Relaxed point defects in Al2GeZnP4 (I-4)

Each is one defect in a periodic cell, named by the atoms that it adds and removes. Nearby atoms may have rearranged, and its site needn't be the most stable one. Unless it was free, the lattice is the bulk crystal's, which may come from another functional.

Zn in place of one P atom (Al12Ge6P23Zn7, charge -1), loosely relaxed in r2SCAN:
48
Lattice="2.7231 -8.1692 -5.455 2.7231 8.1692 -5.455 8.1692 -2.7231 5.455" pbc="T T T"
Al 5.415 -2.684 -8.246
Al 5.612 2.572 -7.968
Zn 8.127 0.094 -7.933
P 4.14 -4.062 -6.869
P 6.744 -1.363 -6.795
P 4.067 1.317 -6.753
Ge 5.483 -5.441 -5.485
Al 8.191 -2.705 -5.455
Al 2.77 -2.766 -5.445
Ge 5.416 -0.029 -5.415
Zn 4.051 -6.836 -4.242
P 12.183 -4.114 -4.163
P 6.843 -4.061 -4.112
P 9.571 -1.334 -4.098
P 6.81 1.336 -4.112
P 4.092 4.133 -4.108
P 4.098 -1.371 -4.046
Al 8.183 -5.422 -2.757
Zn 5.47 2.742 -2.797
Zn 5.472 -2.759 -2.727
Zn 10.901 -2.738 -2.734
Al 2.717 0.012 -2.73
Al 8.162 -0.022 -2.742
P 1.343 -1.409 -1.454
P 4.111 1.409 -1.452
P 9.473 -9.517 -1.434
P 6.818 -1.382 -1.354
P 9.501 1.356 -1.391
P 6.808 4.093 -1.407
P 6.896 -6.765 -1.301
P 9.534 -4.094 -1.341
P 4.081 -4.022 -1.286
Al 10.817 5.386 -0.102
Ge 8.246 -8.177 0.015
Al 5.466 -5.419 0.021
Ge 2.681 -2.653 -0.012
Ge 8.176 -2.728 0.002
Al 5.41 0.033 -0.034
Al 10.872 0.009 0.015
Ge 8.132 2.707 -0.038
P 6.803 1.363 1.344
P 9.69 -6.967 1.417
P 6.83 -4.054 1.399
P 9.501 -1.365 1.375
P 3.944 -1.232 1.38
Zn 8.224 -5.543 2.668
Al 5.375 -2.658 2.679
Zn 8.168 0.024 2.736

Zn in place of one P atom (Al12Ge6P23Zn7, charge -3), loosely relaxed in r2SCAN:
48
Lattice="2.7231 -8.1692 -5.455 2.7231 8.1692 -5.455 8.1692 -2.7231 5.455" pbc="T T T"
Al 5.421 -2.663 -8.186
Al 5.491 2.682 -8.163
Zn 8.279 -0.121 -8.132
P 4.13 -4.037 -6.826
P 6.8 -1.347 -6.782
P 4.057 1.395 -6.763
Ge 5.45 0.032 -5.46
Al 2.796 -8.105 -5.386
Al 2.762 -2.715 -5.44
Al 8.195 -2.667 -5.421
Al 2.702 2.754 -5.404
Ge 5.4 -5.505 -5.343
P 12.229 -4.059 -4.114
P 6.845 -4.043 -4.093
P 4.117 -1.308 -4.07
P 9.589 -1.282 -4.091
P 6.817 1.388 -4.11
P 4.098 4.162 -4.075
Zn 4.189 -6.879 -3.913
Al 8.129 -5.431 -2.735
Zn 5.458 -2.733 -2.723
Zn 10.898 -2.699 -2.714
Al 2.735 0.036 -2.7
Al 8.179 0.021 -2.741
Zn 5.465 2.761 -2.747
P 9.536 -9.53 -1.351
P 6.828 -6.857 -1.39
P 9.518 -4.074 -1.352
P 4.03 -4.05 -1.36
P 1.364 -1.344 -1.375
P 6.831 -1.342 -1.355
P 4.101 1.424 -1.384
P 6.837 4.107 -1.355
P 9.505 1.393 -1.349
Al 5.45 -5.444 -0.083
Ge 8.26 -8.091 0.007
Ge 2.751 -2.656 0
Ge 8.173 -2.72 0.006
Al 5.424 0.036 0.002
Ge 8.148 2.74 0.034
P 6.841 -4.117 1.348
P 9.597 -6.785 1.434
P 4.161 -1.405 1.404
P 9.49 -1.351 1.406
P 6.8 1.38 1.389
Zn 8.21 -5.456 2.735
Al 5.508 -2.741 2.732
Zn 8.164 0.041 2.787

Zn in place of one P atom (Al12Ge6P23Zn7, charge +2, atomic moments summing to 0.5 μB), relaxed in r2SCAN:
48
Lattice="2.7231 -8.1692 -5.455 2.7231 8.1692 -5.455 8.1692 -2.7231 5.455" pbc="T T T"
Al 5.455 -2.713 -8.202
Al 5.3 2.788 -7.993
Zn 8.347 -0.2 -7.913
P 4.134 -4.073 -6.82
P 6.742 -1.353 -6.775
P 4.056 1.31 -6.753
Ge 5.641 -5.31 -5.554
Al 2.785 -2.691 -5.44
Al 8.209 -2.685 -5.431
Ge 5.45 0.023 -5.395
Ge 10.903 0.015 -5.406
Ge 5.443 5.458 -5.435
Zn 4.187 -6.785 -4.218
P 9.565 -1.316 -4.057
P 6.815 1.367 -4.073
P 4.112 4.12 -4.084
P 12.164 -4.134 -4.04
P 6.853 -4.036 -4.047
P 4.126 -1.332 -4.043
Zn 5.512 2.792 -2.762
Al 8.208 -5.427 -2.729
Zn 5.468 -2.702 -2.71
Zn 10.854 -2.723 -2.691
Al 8.179 0.018 -2.712
Al 2.753 0.053 -2.739
P 4.089 -4.053 -1.351
P 6.846 -1.368 -1.355
P 4.148 1.413 -1.414
P 9.523 1.403 -1.358
P 6.841 4.119 -1.357
P 9.532 -9.462 -1.346
P 6.86 -6.772 -1.335
P 9.524 -4.081 -1.325
P 1.425 -1.319 -1.338
Al 10.662 5.244 -0.111
Al 5.458 -5.422 0.035
Ge 8.193 -2.702 0.005
Al 5.491 0.038 -0.024
Al 10.87 0.03 0.031
Ge 8.136 2.709 -0.01
P 4.06 -1.309 1.334
P 9.574 -6.815 1.372
P 6.847 -4.033 1.38
P 9.518 -1.36 1.386
P 6.836 1.372 1.387
Zn 8.179 -5.417 2.749
Al 5.459 -2.683 2.73
Zn 8.21 0.025 2.733

Zn in place of one P atom (Al12Ge6P23Zn7, charge -2, atomic moments summing to 0.5 μB), loosely relaxed in r2SCAN:
48
Lattice="2.7231 -8.1692 -5.455 2.7231 8.1692 -5.455 8.1692 -2.7231 5.455" pbc="T T T"
Al 5.43 -2.67 -8.2
Al 5.524 2.666 -8.081
Zn 8.222 -0.03 -8.033
P 4.141 -4.042 -6.831
P 6.785 -1.356 -6.773
P 4.071 1.365 -6.754
Al 2.743 -8.148 -5.45
Ge 5.436 -5.465 -5.405
Al 2.765 -2.727 -5.433
Al 8.205 -2.687 -5.422
Ge 5.443 0.012 -5.432
Al 2.716 2.749 -5.411
P 12.223 -4.082 -4.128
P 6.849 -4.046 -4.094
P 4.116 -1.33 -4.051
P 9.591 -1.298 -4.085
P 6.818 1.369 -4.098
P 4.106 4.155 -4.081
Zn 4.136 -6.846 -4.034
Zn 5.471 2.759 -2.756
Al 8.161 -5.42 -2.737
Zn 5.473 -2.737 -2.714
Zn 10.911 -2.714 -2.72
Al 2.735 0.026 -2.699
Al 8.182 0.011 -2.731
P 9.52 -9.514 -1.379
P 1.359 -1.374 -1.399
P 4.112 1.422 -1.403
P 9.513 1.386 -1.355
P 6.834 4.103 -1.369
P 6.865 -6.805 -1.336
P 9.529 -4.073 -1.342
P 4.055 -4.03 -1.322
P 6.84 -1.357 -1.346
Ge 8.258 -8.125 0.017
Al 5.455 -5.426 -0.027
Ge 8.187 -2.714 0.018
Ge 2.73 -2.649 0.005
Al 5.429 0.035 -0.008
Ge 8.151 2.731 0.013
P 9.611 -6.839 1.43
P 6.834 -4.073 1.373
P 4.076 -1.326 1.405
P 9.507 -1.349 1.406
P 6.809 1.379 1.374
Zn 8.203 -5.473 2.707
Al 5.456 -2.695 2.719
Zn 8.173 0.045 2.772

Zn in place of one Al atom (Al11Ge6P24Zn7, charge -1), relaxed in r2SCAN:
48
Lattice="2.7231 -8.1692 -5.455 2.7231 8.1692 -5.455 8.1692 -2.7231 5.455" pbc="T T T"
Al 5.418 -2.721 -8.207
P 4.105 -4.101 -6.819
P 6.782 -1.353 -6.835
P 4.104 1.354 -6.828
Al 8.172 -2.716 -5.464
Ge 5.445 -0.004 -5.467
Ge 5.432 -5.456 -5.436
P 4.101 -6.795 -4.089
P 6.797 -4.091 -4.093
P 12.233 -4.094 -4.093
P 4.1 -1.342 -4.089
P 9.549 -1.34 -4.093
P 6.789 1.346 -4.091
P 4.1 4.1 -4.09
Al 2.741 -5.453 -2.753
Zn 5.44 -8.152 -2.738
Al 8.162 -5.445 -2.732
Zn 5.449 -2.723 -2.728
Zn 10.898 -2.735 -2.74
Al 2.707 -0.021 -2.717
Al 8.17 -0.001 -2.736
Zn 5.447 2.727 -2.725
P 9.507 -9.52 -1.368
P 6.821 -6.816 -1.363
P 4.066 -4.075 -1.368
P 9.508 -4.069 -1.364
P 1.373 -1.379 -1.367
P 6.824 -1.369 -1.362
P 4.058 1.377 -1.369
P 9.503 1.376 -1.367
P 6.832 4.074 -1.366
Ge 8.183 -8.177 -0.028
Al 10.891 -5.452 -0.001
Al 5.447 -5.44 -0.001
Ge 2.71 -2.715 -0.028
Ge 8.167 -2.724 0.005
Al 5.432 0.002 0.004
Al 10.888 0 -0.003
Ge 8.175 2.733 0.021
P 9.51 -6.826 1.364
P 6.82 -4.066 1.377
P 4.055 -1.38 1.363
P 9.513 -1.377 1.374
P 6.816 1.375 1.369
Zn 8.186 -5.443 2.734
Al 5.445 -2.701 2.73
Zn 8.15 -0.006 2.741
Zn 8.17 -2.719 5.448

Zn in place of one Ge atom (Al12Ge5P24Zn7, charge -2), relaxed in r2SCAN:
48
Lattice="2.7231 -8.1692 -5.455 2.7231 8.1692 -5.455 8.1692 -2.7231 5.455" pbc="T T T"
Al 5.437 -0.003 -10.879
Al 5.496 -2.724 -8.176
Zn 8.151 -0.045 -8.164
Al 5.387 2.714 -8.168
P 4.105 -4.089 -6.821
P 6.792 -1.378 -6.833
P 4.089 1.363 -6.83
Ge 5.44 -5.454 -5.456
Al 8.145 -2.699 -5.499
Zn 5.451 0.004 -5.466
Ge 10.873 -0.002 -5.454
Al 2.757 2.704 -5.496
Ge 5.45 5.427 -5.452
Al 2.741 -2.693 -5.426
Al 8.143 2.697 -5.406
P 4.094 -6.787 -4.067
P 6.787 -4.094 -4.095
P 12.231 -4.102 -4.056
P 4.088 -1.356 -4.085
P 9.522 -1.347 -4.097
P 6.802 1.355 -4.074
P 4.107 4.075 -4.089
Al 2.729 -0.055 -2.757
Al 8.162 0.049 -2.757
Al 8.154 -5.443 -2.734
Zn 5.393 -2.726 -2.737
Zn 10.888 -2.671 -2.713
Zn 5.49 2.711 -2.726
P 9.511 -9.52 -1.363
P 6.814 -6.818 -1.37
P 4.061 -4.1 -1.354
P 9.508 -4.071 -1.375
P 6.832 -1.373 -1.396
P 4.053 1.364 -1.379
P 1.37 -1.368 -1.338
P 9.52 1.375 -1.349
P 6.837 4.079 -1.345
Ge 8.176 -2.708 -0.012
Al 5.452 -0.006 -0.028
Ge 8.185 2.73 0.004
P 9.509 -6.813 1.34
P 6.834 -4.058 1.359
P 4.083 -1.372 1.354
P 9.526 -1.373 1.366
P 6.82 1.376 1.364
Zn 8.175 -5.444 2.73
Al 5.447 -2.728 2.72
Zn 8.181 0.001 2.729

Zn in place of one Ge atom (Al12Ge5P24Zn7, charge -1, atomic moments summing to 0.6 μB), relaxed in r2SCAN:
48
Lattice="2.7231 -8.1692 -5.455 2.7231 8.1692 -5.455 8.1692 -2.7231 5.455" pbc="T T T"
Al 5.441 -0.004 -10.889
Al 5.474 -2.724 -8.168
Zn 8.17 -0.014 -8.184
Al 5.403 2.719 -8.178
P 6.803 -1.348 -6.862
P 4.083 1.353 -6.858
P 4.099 -4.095 -6.823
Ge 5.442 -5.452 -5.466
Al 8.131 -2.695 -5.476
Al 2.756 2.69 -5.475
Ge 5.45 5.43 -5.453
Al 2.731 -2.699 -5.435
Zn 5.429 0.009 -5.427
Al 8.159 2.711 -5.416
P 4.098 -6.784 -4.081
P 6.777 -4.093 -4.097
P 12.227 -4.102 -4.07
P 4.081 -1.363 -4.092
P 9.522 -1.332 -4.103
P 6.821 1.342 -4.09
P 4.117 4.071 -4.085
Al 8.157 -5.439 -2.736
Zn 5.393 -2.725 -2.723
Zn 10.88 -2.692 -2.72
Al 2.724 -0.058 -2.745
Al 8.168 0.042 -2.721
Zn 5.482 2.707 -2.715
P 9.512 -9.521 -1.36
P 6.821 -6.815 -1.37
P 4.059 -4.099 -1.35
P 9.504 -4.07 -1.377
P 6.827 -1.376 -1.387
P 4.057 1.36 -1.384
P 6.832 4.073 -1.355
P 1.369 -1.377 -1.337
P 9.533 1.377 -1.344
Ge 8.165 -8.164 -0.005
Ge 8.175 -2.712 -0.011
Al 5.453 -0.002 -0.023
Ge 8.182 2.721 0.01
P 9.508 -6.812 1.346
P 6.836 -4.056 1.364
P 4.083 -1.376 1.354
P 9.523 -1.38 1.368
P 6.818 1.377 1.365
Zn 8.177 -5.443 2.73
Al 5.45 -2.726 2.724
Zn 8.177 -0.002 2.729

Al in place of one P atom (Al13Ge6P23Zn6, charge -2), loosely relaxed in r2SCAN:
48
Lattice="2.7231 -8.1692 -5.455 2.7231 8.1692 -5.455 8.1692 -2.7231 5.455" pbc="T T T"
Al 5.426 -2.685 -8.212
Zn 8.269 -0.099 -8.121
Al 5.422 2.751 -8.144
P 4.121 -4.054 -6.852
P 6.797 -1.374 -6.803
P 4.059 1.367 -6.778
Al 2.743 -2.723 -5.463
Ge 5.45 0.004 -5.473
Ge 5.426 -5.458 -5.43
Al 8.188 -2.704 -5.442
P 6.835 -4.069 -4.106
P 12.206 -4.1 -4.135
P 4.109 -1.333 -4.09
P 9.578 -1.318 -4.1
P 6.804 1.359 -4.115
P 4.094 4.128 -4.092
Al 4.158 -6.877 -3.964
Al 8.173 -0.002 -2.754
Zn 5.455 2.732 -2.757
Al 8.135 -5.454 -2.745
Zn 5.452 -2.744 -2.742
Zn 10.899 -2.719 -2.73
Al 2.725 0.009 -2.726
P 9.495 -9.528 -1.399
P 6.841 -6.86 -1.367
P 9.506 -4.082 -1.374
P 4.038 -4.045 -1.353
P 1.365 -1.392 -1.411
P 6.824 -1.366 -1.377
P 4.086 1.398 -1.405
P 9.498 1.372 -1.369
P 6.828 4.078 -1.376
Al 5.443 -5.455 -0.063
Ge 8.233 -8.134 0.002
Ge 2.729 -2.683 -0.006
Ge 8.167 -2.725 -0.009
Al 5.419 0.01 -0.019
Al 10.867 0.003 0.03
Ge 8.137 2.706 0.004
P 6.823 -4.097 1.338
P 9.538 -6.786 1.39
P 4.113 -1.402 1.374
P 9.486 -1.371 1.389
P 6.794 1.361 1.364
Zn 8.162 -5.46 2.706
Al 5.46 -2.743 2.697
Zn 8.158 0.023 2.756
Al 8.159 -2.731 5.422

Al in place of one P atom (Al13Ge6P23Zn6, charge -1, atomic moments summing to 0.4 μB), relaxed in r2SCAN:
48
Lattice="2.7231 -8.1692 -5.455 2.7231 8.1692 -5.455 8.1692 -2.7231 5.455" pbc="T T T"
Al 5.418 -2.696 -8.227
Zn 8.264 -0.081 -7.998
Al 5.452 2.725 -8.042
P 4.125 -4.067 -6.852
P 6.762 -1.374 -6.795
P 4.05 1.346 -6.766
Ge 5.471 -5.44 -5.47
Al 2.751 -2.733 -5.459
Al 8.191 -2.708 -5.447
Ge 5.433 0.002 -5.447
Al 4.126 -6.872 -4.052
P 6.833 -4.064 -4.107
P 12.188 -4.116 -4.142
P 4.105 -1.346 -4.076
P 9.572 -1.324 -4.1
P 6.807 1.351 -4.113
P 4.094 4.128 -4.099
Al 8.166 -5.435 -2.756
Zn 5.466 2.742 -2.778
Zn 5.457 -2.741 -2.738
Zn 10.896 -2.727 -2.737
Al 2.724 0.01 -2.732
Al 8.168 -0.007 -2.748
P 9.493 -9.52 -1.412
P 9.516 -4.081 -1.363
P 1.363 -1.411 -1.439
P 6.826 -1.376 -1.37
P 4.102 1.405 -1.431
P 9.499 1.371 -1.383
P 6.818 4.087 -1.391
P 6.87 -6.803 -1.333
P 4.059 -4.023 -1.319
Al 10.844 5.382 -0.078
Ge 8.23 -8.161 0.005
Al 5.448 -5.433 -0.017
Ge 2.704 -2.674 -0.004
Ge 8.173 -2.725 -0.003
Al 5.425 0.02 -0.034
Al 10.861 0.011 0.024
Ge 8.131 2.705 -0.02
P 9.582 -6.852 1.387
P 6.827 -4.074 1.364
P 9.494 -1.369 1.382
P 4.053 -1.337 1.367
P 6.801 1.361 1.352
Zn 8.18 -5.492 2.681
Al 5.431 -2.71 2.693
Zn 8.166 0.022 2.74

Al in place of one Zn atom (Al13Ge6P24Zn5, charge +1), loosely relaxed in r2SCAN:
48
Lattice="2.7231 -8.1692 -5.455 2.7231 8.1692 -5.455 8.1692 -2.7231 5.455" pbc="T T T"
Al 5.426 -2.715 -8.168
P 4.092 -4.101 -6.822
P 6.785 -1.337 -6.826
P 4.103 1.35 -6.827
Ge 5.42 -0.012 -5.466
Ge 5.432 -5.426 -5.448
Al 8.144 -2.709 -5.444
P 4.107 -6.794 -4.089
P 6.788 -4.099 -4.085
P 12.234 -4.098 -4.092
P 4.101 -1.357 -4.087
P 9.545 -1.348 -4.09
P 6.792 1.347 -4.088
P 4.103 4.105 -4.085
Al 2.709 -0.02 -2.753
Zn 5.451 -8.16 -2.726
Al 2.721 -5.446 -2.744
Al 8.162 -5.446 -2.724
Zn 5.452 -2.72 -2.726
Zn 10.89 -2.724 -2.729
Al 8.178 -0.015 -2.714
Al 5.447 2.723 -2.721
P 9.507 -9.522 -1.368
P 6.825 -6.826 -1.359
P 4.07 -4.076 -1.376
P 9.512 -4.07 -1.37
P 1.383 -1.377 -1.357
P 6.826 -1.379 -1.363
P 4.057 1.368 -1.369
P 9.517 1.375 -1.365
P 6.83 4.076 -1.362
Ge 8.172 -8.173 0
Al 5.464 -5.427 -0.011
Al 10.88 -5.449 -0.002
Ge 2.752 -2.716 -0.018
Ge 8.171 -2.729 -0.005
Al 5.469 -0.007 0.009
Al 10.881 -0.022 -0.008
Ge 8.179 2.699 0.015
P 9.506 -6.821 1.37
P 6.833 -4.07 1.373
P 4.065 -1.366 1.365
P 9.508 -1.381 1.368
P 6.823 1.375 1.38
Zn 8.176 -5.445 2.732
Al 5.456 -2.711 2.701
Zn 8.169 -0.011 2.73
Al 8.169 -2.719 5.452

Ge in place of one P atom (Al12Ge7P23Zn6, charge -1), loosely relaxed in r2SCAN:
48
Lattice="2.7231 -8.1692 -5.455 2.7231 8.1692 -5.455 8.1692 -2.7231 5.455" pbc="T T T"
Al 5.439 -2.703 -8.202
Al 5.426 2.744 -8.164
Zn 8.215 -0.03 -8.149
P 4.12 -4.077 -6.84
P 6.798 -1.363 -6.812
P 4.082 1.358 -6.795
Al 2.737 -2.726 -5.465
Ge 5.454 0.001 -5.465
Ge 5.434 -5.456 -5.441
Al 8.18 -2.718 -5.448
P 6.814 -4.085 -4.099
P 12.219 -4.103 -4.115
P 4.108 -1.341 -4.091
P 9.568 -1.334 -4.095
P 6.8 1.355 -4.1
P 4.101 4.112 -4.088
Ge 4.098 -6.841 -4.027
Al 8.156 -5.447 -2.741
Zn 5.453 -2.733 -2.736
Zn 10.901 -2.72 -2.728
Al 2.729 0.002 -2.73
Al 8.174 -0.002 -2.746
Zn 5.45 2.723 -2.738
P 9.501 -9.522 -1.396
P 6.844 -6.832 -1.358
P 4.053 -4.055 -1.358
P 9.512 -4.075 -1.372
P 1.378 -1.389 -1.393
P 6.828 -1.369 -1.375
P 4.075 1.387 -1.386
P 9.509 1.372 -1.372
P 6.829 4.075 -1.375
Ge 8.204 -8.157 -0.004
Al 5.449 -5.446 -0.026
Ge 2.727 -2.705 -0.002
Ge 8.17 -2.723 -0.008
Al 5.433 0.005 -0.013
Al 10.881 0.001 0.016
Ge 8.156 2.712 -0.004
P 9.518 -6.801 1.371
P 6.826 -4.077 1.357
P 4.082 -1.381 1.369
P 9.505 -1.378 1.376
P 6.813 1.37 1.364
Zn 8.169 -5.451 2.712
Al 5.446 -2.729 2.701
Zn 8.172 0.012 2.736
Al 8.158 -2.734 5.425

Ge in place of one Zn atom (Al12Ge7P24Zn5, charge +2), loosely relaxed in r2SCAN:
48
Lattice="2.7231 -8.1692 -5.455 2.7231 8.1692 -5.455 8.1692 -2.7231 5.455" pbc="T T T"
Al 5.41 -2.703 -8.144
P 4.08 -4.107 -6.831
P 6.777 -1.315 -6.821
P 4.101 1.357 -6.839
Ge 5.385 -0.008 -5.47
Ge 5.424 -5.402 -5.446
Al 8.117 -2.692 -5.435
P 4.117 -6.795 -4.1
P 6.788 -4.099 -4.085
P 12.233 -4.1 -4.102
P 4.1 -1.37 -4.091
P 9.542 -1.343 -4.098
P 6.784 1.359 -4.072
P 4.113 4.103 -4.073
Al 2.73 -5.442 -2.754
Al 2.704 -0.034 -2.779
Zn 5.447 -8.152 -2.726
Al 8.156 -5.448 -2.719
Zn 5.454 -2.72 -2.728
Zn 10.882 -2.728 -2.732
Al 8.192 -0.025 -2.688
Ge 5.446 2.725 -2.711
P 9.491 -9.536 -1.355
P 6.815 -6.827 -1.354
P 4.077 -4.077 -1.377
P 9.512 -4.073 -1.376
P 1.391 -1.38 -1.352
P 6.832 -1.391 -1.364
P 4.063 1.367 -1.378
P 9.535 1.378 -1.357
P 6.825 4.079 -1.37
Ge 8.169 -8.165 0
Al 10.87 -5.455 -0.007
Al 5.478 -5.404 -0.013
Ge 2.782 -2.706 -0.025
Ge 8.181 -2.737 -0.008
Al 0.005 0.002 -0.005
Al 5.5 -0.016 0.01
Al 10.877 -0.047 -0.007
Ge 8.184 2.674 0.026
P 9.506 -6.824 1.371
P 6.843 -4.069 1.376
P 9.5 -1.383 1.373
P 4.065 -1.348 1.363
P 6.821 1.37 1.389
Zn 8.187 -5.443 2.728
Al 5.465 -2.7 2.673
Zn 8.154 -0.03 2.739

Ge in place of one Zn atom (Al12Ge7P24Zn5, charge +1, atomic moments summing to 0.4 μB), loosely relaxed in r2SCAN:
48
Lattice="2.7231 -8.1692 -5.455 2.7231 8.1692 -5.455 8.1692 -2.7231 5.455" pbc="T T T"
Al 5.41 -2.694 -8.163
P 4.09 -4.096 -6.827
P 6.78 -1.335 -6.821
P 4.098 1.356 -6.825
Ge 5.412 -0.001 -5.465
Ge 10.891 -0.002 -5.456
Ge 5.427 -5.417 -5.445
Al 8.128 -2.702 -5.443
P 4.103 -6.799 -4.09
P 6.789 -4.1 -4.084
P 12.228 -4.09 -4.106
P 4.096 -1.359 -4.09
P 9.545 -1.357 -4.097
P 6.835 1.329 -4.084
P 4.076 4.142 -4.096
Al 2.705 -0.027 -2.764
Zn 5.446 -8.162 -2.725
Al 8.162 -5.451 -2.724
Al 2.719 -5.446 -2.744
Zn 5.451 -2.719 -2.729
Zn 10.887 -2.726 -2.734
Al 8.196 -0.034 -2.697
Ge 5.45 2.725 -2.722
P 9.509 -9.518 -1.365
P 6.819 -6.825 -1.36
P 4.072 -4.079 -1.375
P 9.513 -4.074 -1.375
P 1.379 -1.379 -1.357
P 6.828 -1.388 -1.363
P 4.046 1.346 -1.35
P 9.533 1.358 -1.362
P 6.843 4.114 -1.344
Al 10.875 -5.452 -0.005
Al 5.471 -5.418 -0.012
Ge 2.762 -2.707 -0.022
Ge 8.177 -2.737 -0.003
Al 5.486 -0.013 0.01
Al 10.884 -0.032 -0.004
Ge 8.177 2.679 0.006
P 9.507 -6.822 1.37
P 6.829 -4.069 1.377
P 4.069 -1.359 1.364
P 9.511 -1.384 1.368
P 6.817 1.367 1.383
Zn 8.174 -5.448 2.73
Al 5.463 -2.7 2.693
Zn 8.17 -0.011 2.73
Al 8.167 -2.721 5.451

Ge in place of one Al atom (Al11Ge7P24Zn6, charge +1), loosely relaxed in r2SCAN:
48
Lattice="2.7231 -8.1692 -5.455 2.7231 8.1692 -5.455 8.1692 -2.7231 5.455" pbc="T T T"
Al 5.441 -2.725 -8.189
Zn 8.186 -0.013 -8.162
P 4.104 -4.101 -6.821
P 6.792 -1.355 -6.825
P 4.104 1.356 -6.834
Ge 5.458 -5.421 -5.454
Al 2.755 -2.707 -5.465
Al 8.172 -2.73 -5.457
Al 13.583 -2.735 -5.456
Ge 5.475 -0.003 -5.458
Ge 10.892 -0.033 -5.454
Al 8.183 2.698 -5.448
Ge 5.416 5.45 -5.448
P 4.099 -6.793 -4.07
P 6.794 -4.094 -4.074
P 12.227 -4.11 -4.086
P 9.541 -1.353 -4.079
P 4.105 -1.327 -4.089
P 6.787 1.35 -4.084
P 4.097 4.092 -4.082
Al 8.179 -5.45 -2.734
Ge 2.718 -5.446 -2.739
Zn 5.446 -2.714 -2.745
Zn 10.891 -2.731 -2.743
Al 2.718 0.014 -2.736
Al 8.156 -0.009 -2.731
Zn 5.445 2.723 -2.718
Zn 10.881 2.73 -2.704
Al 8.161 5.433 -2.737
P 9.511 -9.524 -1.374
P 6.846 -6.828 -1.357
P 4.058 -4.078 -1.379
P 9.517 -4.073 -1.362
P 1.378 -1.36 -1.364
P 6.815 -1.386 -1.365
P 4.054 1.378 -1.358
P 9.497 1.374 -1.374
P 6.824 4.068 -1.364
Ge 8.172 -2.723 -0.006
Al 5.445 0.003 -0.002
Al 10.874 0.025 0.001
Ge 8.16 2.716 -0.004
P 9.522 -6.815 1.377
P 6.828 -4.073 1.359
P 4.065 -1.381 1.356
P 9.512 -1.372 1.359
P 6.825 1.372 1.37
Zn 8.171 0.001 2.726

Ge in place of one Al atom (Al11Ge7P24Zn6, charge -1), relaxed in r2SCAN:
48
Lattice="2.7231 -8.1692 -5.455 2.7231 8.1692 -5.455 8.1692 -2.7231 5.455" pbc="T T T"
Al 5.454 -2.723 -8.202
P 4.097 -4.087 -6.829
P 6.785 -1.347 -6.838
P 4.098 1.349 -6.823
Ge 5.448 -5.446 -5.465
Al 8.179 -2.706 -5.47
Ge 5.449 -0.002 -5.453
Al 2.72 2.721 -5.45
P 4.102 -6.794 -4.087
P 6.802 -4.076 -4.108
P 12.235 -4.094 -4.091
P 4.091 -1.354 -4.08
P 9.538 -1.339 -4.09
P 6.794 1.352 -4.084
P 4.097 4.091 -4.088
Zn 5.444 -8.174 -2.736
Al 2.722 -5.451 -2.737
Al 8.143 -5.441 -2.735
Zn 5.449 -2.731 -2.729
Zn 10.89 -2.709 -2.734
Al 2.719 -0.012 -2.721
Al 8.157 -0.008 -2.731
Zn 5.447 2.723 -2.727
P 9.477 -9.459 -1.354
P 6.765 -6.762 -1.381
P 4.115 -4.128 -1.387
P 9.506 -4.079 -1.371
P 6.812 -1.373 -1.358
P 4.07 1.367 -1.365
P 9.508 1.369 -1.372
P 6.83 4.078 -1.381
P 1.424 -1.414 -1.343
Ge 8.13 -8.122 -0.023
Al 10.881 -5.452 0.004
Al 5.443 -5.438 0.003
Ge 2.762 -2.763 -0.018
Ge 8.159 -2.729 0.002
Al 5.43 -0.013 0.017
Ge 8.158 2.719 -0.007
P 9.515 -6.819 1.379
P 6.825 -4.071 1.391
P 4.067 -1.381 1.381
P 9.512 -1.38 1.378
P 6.802 1.365 1.381
Zn 8.18 -5.439 2.74
Al 5.456 -2.706 2.727
Zn 8.168 0.002 2.729
Ge 8.162 -2.725 5.393
